Relaxed surfaces of CuF3 (R-3c)

Miller indices refer to the conventional cell with roughly a = 5.1 Å, c = 13.2 Å. A slab's termination, or an adsorbate's site, needn't be the most stable one. Unless it was free, the lattice is the bulk crystal's, which may come from another functional.

A (01-12) slab (6 Cu and 18 F atoms), relaxed in r2SCAN:
24
Lattice="4.8527 0 0 0 5.1632 0 0 0 24.7301" pbc="T T F"
F 1.839 3.07 7.077
F 3.944 2.14 8.33
F 3.393 4.754 8.307
Cu 2.42 3.184 8.757
Cu 4.807 0.615 8.918
F 1.499 1.596 9.221
F 0.918 4.23 9.216
F 4.155 0.757 10.636
F 3.034 3.335 10.585
F 0.904 2.476 11.895
F 1.509 5.063 11.884
Cu 0 0.904 12.365
Cu 2.426 3.485 12.365
F 3.343 1.908 12.846
F 3.948 4.495 12.835
F 0.698 1.051 14.094
F 1.819 3.635 14.145
F 3.354 0.212 15.509
F 3.935 2.741 15.514
Cu 0.046 1.192 15.812
Cu 2.433 3.787 15.973
F 1.46 2.216 16.424
F 0.908 4.83 16.4
F 3.014 3.9 17.653

A (10-14) slab (10 Cu and 30 F atoms), relaxed in r2SCAN:
40
Lattice="4.8527 0 0 0 7.0857 0 0 0 26.3378" pbc="T T F"
F 1.221 1.088 6.79
F 3.631 4.631 6.79
F 3.027 2.451 7.993
F 1.826 5.994 7.993
Cu 2.354 0.708 8.077
Cu 2.498 4.251 8.077
F 3.953 0.165 8.96
F 0.899 3.708 8.96
F 1.52 1.019 9.699
F 3.333 4.562 9.699
Cu 4.83 0.452 10.602
F 4.222 2.23 10.602
Cu 0.023 3.995 10.602
F 0.63 5.773 10.602
F 1.547 3.445 11.539
F 3.305 6.988 11.539
F 0.885 0.757 12.229
F 3.967 4.3 12.229
Cu 2.426 0.219 13.169
F 3.05 1.991 13.169
Cu 2.426 3.762 13.169
F 1.802 5.534 13.169
F 0.885 3.225 14.108
F 3.967 6.768 14.108
F 1.547 0.537 14.799
F 3.305 4.079 14.799
F 4.222 1.752 15.736
Cu 4.83 3.529 15.736
F 0.63 5.295 15.736
Cu 0.023 7.072 15.736
F 1.52 2.963 16.639
F 3.333 6.506 16.639
F 0.899 0.274 17.378
F 3.953 3.817 17.378
F 3.027 1.531 18.344
Cu 2.355 3.274 18.261
F 1.826 5.074 18.344
Cu 2.498 6.817 18.261
F 1.221 2.894 19.548
F 3.632 6.437 19.548

A (1 0 -1 10) slab (18 Cu and 54 F atoms), relaxed in r2SCAN:
72
Lattice="4.8527 0 0 0 14.6645 0 0 0 25.326" pbc="T T F"
F 3.863 11.052 6.943
F 3.511 4.129 7.105
F 1.534 5.431 7.606
F 0.734 12.678 7.609
F 4.107 7.173 8.224
Cu 0.21 11.074 8.154
F 3.226 14.579 8.178
Cu 2.305 4.086 8.316
F 0.82 0.875 8.48
F 1.505 8.168 8.494
F 3.025 2.464 8.862
F 4.283 9.668 8.898
Cu 4.783 13.955 8.972
F 1.595 11.048 9.317
F 0.902 3.782 9.427
Cu 2.343 0.869 9.542
Cu 0.106 7.964 9.529
F 3.902 12.411 9.67
F 3.401 4.921 9.81
F 1.575 13.723 10.073
F 0.745 6.339 10.244
F 3.928 0.53 10.58
F 3.419 7.84 10.598
Cu 0.042 4.723 10.846
Cu 2.367 12.031 10.768
F 0.944 8.874 10.927
F 1.483 1.603 11.02
F 3.088 10.408 11.354
F 4.189 3.06 11.453
F 0.813 11.846 11.792
F 1.575 4.513 11.948
Cu 2.495 8.715 11.998
Cu 4.788 1.427 12.093
F 3.233 12.937 12.171
F 4.033 5.573 12.275
F 1.892 7.066 12.663
F 0.549 14.399 12.663
F 4.033 8.56 13.052
F 3.233 1.196 13.156
Cu 4.788 12.706 13.233
Cu 2.495 5.418 13.329
F 1.575 9.619 13.379
F 0.813 2.287 13.534
F 4.189 11.073 13.874
F 3.088 3.725 13.972
F 1.483 12.529 14.306
F 0.945 5.258 14.4
Cu 0.042 9.41 14.48
Cu 2.367 2.102 14.559
F 3.419 6.293 14.729
F 3.928 13.603 14.746
F 0.745 7.794 15.082
F 1.575 0.41 15.254
F 3.4 9.212 15.517
F 3.902 1.722 15.657
Cu 0.106 6.168 15.798
Cu 2.342 13.264 15.784
F 0.902 10.351 15.899
F 1.596 3.085 16.01
Cu 4.783 0.178 16.355
F 4.284 4.465 16.429
F 3.025 11.669 16.464
F 1.505 5.965 16.833
F 0.82 13.258 16.846
Cu 2.305 10.046 17.01
F 4.108 6.96 17.102
F 3.225 14.219 17.149
Cu 0.21 3.059 17.173
F 0.734 1.455 17.717
F 1.535 8.7 17.719
F 3.511 10.003 18.221
F 3.864 3.081 18.383

A (01-15) slab (20 Cu and 60 F atoms, net moment 3.5 μB), relaxed in r2SCAN:
80
Lattice="8.5881 0 0 -2.742 9.31 0 0 0 25.202" pbc="T T F"
F 4.26 4.912 6.703
F 5.327 0.441 7.366
F 2.658 7.277 7.448
F -0.577 2.919 7.632
F -1.813 7.739 7.68
F 3.694 2.59 7.841
Cu 3.7 8.492 8.023
Cu 4.806 4.095 8.138
F 6.21 5.255 8.4
F 7.61 0.469 8.458
F 1.532 4.862 8.738
F 2.878 0.164 8.811
Cu 4.415 1.219 8.873
F 4.565 7.241 8.949
F 5.831 2.568 9.019
Cu 6.436 6.925 9.239
Cu 7.788 2.242 9.263
F 0.995 1.828 9.54
F -0.356 6.529 9.511
F 4.084 4.421 9.822
F 2.564 9.185 9.879
F -0.565 3.906 10.092
F -2.005 8.55 10.194
Cu 0.761 5.254 10.306
Cu 2.004 0.546 10.45
F 3.466 1.9 10.513
F 2.012 6.644 10.631
F 5.954 6.149 10.938
F 7.328 1.46 10.951
F 1.87 3.987 11.196
F 0.4 8.66 11.336
Cu 3.674 3.638 11.476
Cu 2.227 8.259 11.57
F 5.479 3.193 11.713
F 4.061 7.853 11.749
F -0.044 5.705 11.997
F 1.295 1.082 12.099
F 3.889 5.268 12.348
F 5.232 0.627 12.391
Cu 6.57 1.935 12.601
Cu 5.199 6.59 12.601
F -0.679 3.244 12.811
F -2.078 7.912 12.854
F 3.258 2.789 13.103
F 1.855 7.475 13.205
F 7.662 0.677 13.489
F 6.338 5.327 13.453
Cu -0.416 4.921 13.632
Cu 0.879 0.232 13.726
F 1.411 4.52 13.866
F -0.059 9.194 14.006
F 5.812 2.411 14.251
F 4.444 7.032 14.264
F -0.202 6.536 14.571
F 1.087 1.97 14.689
Cu 2.549 3.324 14.752
Cu 1.05 7.926 14.896
F 3.815 4.631 15.008
F 2.376 9.275 15.11
F -0.753 3.995 15.323
F -2.273 8.759 15.38
F 3.558 2.042 15.662
F 2.166 6.652 15.691
Cu 5.353 1.629 15.939
Cu 3.963 6.255 15.963
F 7.31 1.303 16.183
Cu 0.138 2.652 16.329
F 5.833 5.939 16.253
F 1.674 3.706 16.391
F 0.279 8.319 16.464
F 5.531 3.401 16.744
F 4.189 7.925 16.802
Cu 5.593 9.085 17.064
Cu 6.699 4.688 17.179
F 0.859 1.28 17.361
F 3.624 5.441 17.522
F 5.129 0.951 17.57
F -0.774 3.429 17.836
F -0.847 5.903 17.754
F 6.139 8.268 18.499

A (11-23) slab (20 Cu and 60 F atoms, net moment 0.4 μB), relaxed in r2SCAN:
80
Lattice="8.4051 0 0 -2.8017 9.9391 0 0 0 24.761" pbc="T T F"
F 1.264 3.51 6.54
F -0.679 8.452 6.705
F 0.59 6.365 6.974
F 4.41 1.477 7.425
F 3.143 6.366 7.394
F 1.323 1.14 7.604
Cu 0.494 7.839 7.808
Cu 1.483 2.96 8.173
Cu -1.501 9.58 8.631
F 0.349 9.505 8.672
F 1.681 4.676 8.846
F 5.148 9.722 8.795
F 6.932 4.822 9.048
Cu 4.335 1.268 9.192
F 4.323 4.866 9.157
Cu 2.909 6.063 9.163
F 1.473 7.302 9.182
F 2.784 9.833 9.184
F 2.842 2.383 9.324
F -1.408 7.907 9.424
F 0.18 2.544 9.461
F 5.578 2.603 9.487
F 4.06 7.514 9.531
Cu 5.717 4.306 10.267
Cu 4.137 9.208 10.314
F 4.057 0.925 11.051
F 7.156 0.989 11.062
F 2.644 5.893 11.051
F 5.759 5.999 11.076
F 1.409 1.079 11.239
Cu 0.016 2.372 11.315
F -0.001 6.15 11.287
F 7.054 3.64 11.408
Cu -1.431 7.378 11.354
F 5.571 8.648 11.39
F 1.254 3.754 11.566
F 4.401 3.756 11.566
F -0.159 8.739 11.571
F 2.887 8.727 11.595
Cu 2.802 0.477 12.381
Cu 1.401 5.446 12.381
F -0.085 2.166 13.166
F 2.961 2.154 13.19
F -1.6 7.136 13.195
F 1.547 7.139 13.195
F 5.636 2.245 13.371
Cu 4.233 3.515 13.407
F 4.153 7.253 13.353
Cu 2.786 8.521 13.446
F 2.803 4.743 13.474
F 1.393 9.814 13.522
F 1.546 0.029 13.71
F 5.448 4.894 13.685
F 0.157 4.999 13.71
F 4.051 9.904 13.699
Cu 7.07 1.685 14.447
Cu 5.49 6.587 14.494
F 7.147 3.379 15.23
F 4.21 2.985 15.337
F 2.622 8.349 15.3
F 5.629 8.29 15.274
F -0.04 8.51 15.437
F 0.017 1.059 15.577
F 1.329 3.591 15.579
Cu -0.107 4.829 15.598
F -1.522 6.027 15.604
Cu -1.534 9.624 15.569
F 4.274 6.07 15.713
F 1.121 6.217 15.915
F 6.058 1.171 15.966
Cu 4.303 1.313 16.13
F 2.453 1.388 16.089
Cu 1.319 7.933 16.588
Cu 2.308 3.054 16.953
F 1.479 9.753 17.157
F -1.609 9.415 17.336
F -0.341 4.527 17.367
F 2.212 4.528 17.787
F 3.48 2.441 18.056
F 1.538 7.383 18.221

A (21-34) slab (16 Cu and 48 F atoms, net moment 1.8 μB), relaxed in r2SCAN with the first 24 atoms held:
64
Lattice="5.1632 0 0 -0.6024 12.0016 0 0 0 25.7652" pbc="T T F"
F 0.696 4.499 10.822
F 0.983 11.541 11.191
F 5.013 1.544 11.352
F 3.564 11.035 11.559
Cu 2.28 4.039 11.72
Cu 1.979 10.039 11.72
F 0.394 9.044 11.882
F 4.711 6.533 12.088
F 2.976 8.538 12.25
F 3.865 3.578 12.618
F 2.13 5.583 12.779
F 1.284 3.072 12.986
Cu 4.862 2.077 13.147
Cu 4.561 8.077 13.147
F 3.277 1.081 13.309
F 1.829 10.572 13.516
F 0.696 0.575 13.677
F 0.983 7.617 14.045
F 4.41 9.622 14.207
F 3.564 7.111 14.413
Cu 2.28 0.114 14.575
Cu 1.979 6.115 14.575
F 0.394 5.119 14.736
F 4.711 2.609 14.943
F 3.041 1.126 7.093
F 2.901 8.293 7.35
F 1.907 3.22 7.735
F 0.332 8.336 7.901
F 1.681 5.73 7.986
Cu 0.571 4.284 8.185
F 4.525 2.932 8.486
F 4.489 5.501 8.497
Cu 3.964 9.232 8.541
Cu 2.796 1.864 8.705
Cu 1.863 7.586 8.696
F 1.161 0.962 9.027
F -0.2 10.52 9.28
F 3.692 0.401 9.393
F 3.574 7.397 9.703
F 2.311 9.51 9.711
F 1.015 7.054 10.205
Cu 0.073 0.035 10.312
Cu 4.679 5.993 10.347
F 3.147 5.014 10.445
F 2.484 2.611 10.479
F 2.967 4.605 15.08
F 3.243 11.656 15.488
F 2.139 1.674 15.565
F 0.669 11.177 15.846
Cu 4.538 4.187 16.017
Cu 4.256 10.17 16.041
F 2.613 9.175 16.109
F 1.859 6.642 16.353
F 0.135 8.637 16.482
F 1.004 3.747 16.951
F 4.415 5.652 17.051
F 3.481 3.25 17.317
Cu 1.953 2.263 17.394
Cu 1.674 8.281 17.39
F 0.494 1.441 17.764
F 4.133 10.658 17.759
F 2.851 0.994 18.12
F 3.095 8.098 18.325
F 0.742 7.7 18.7
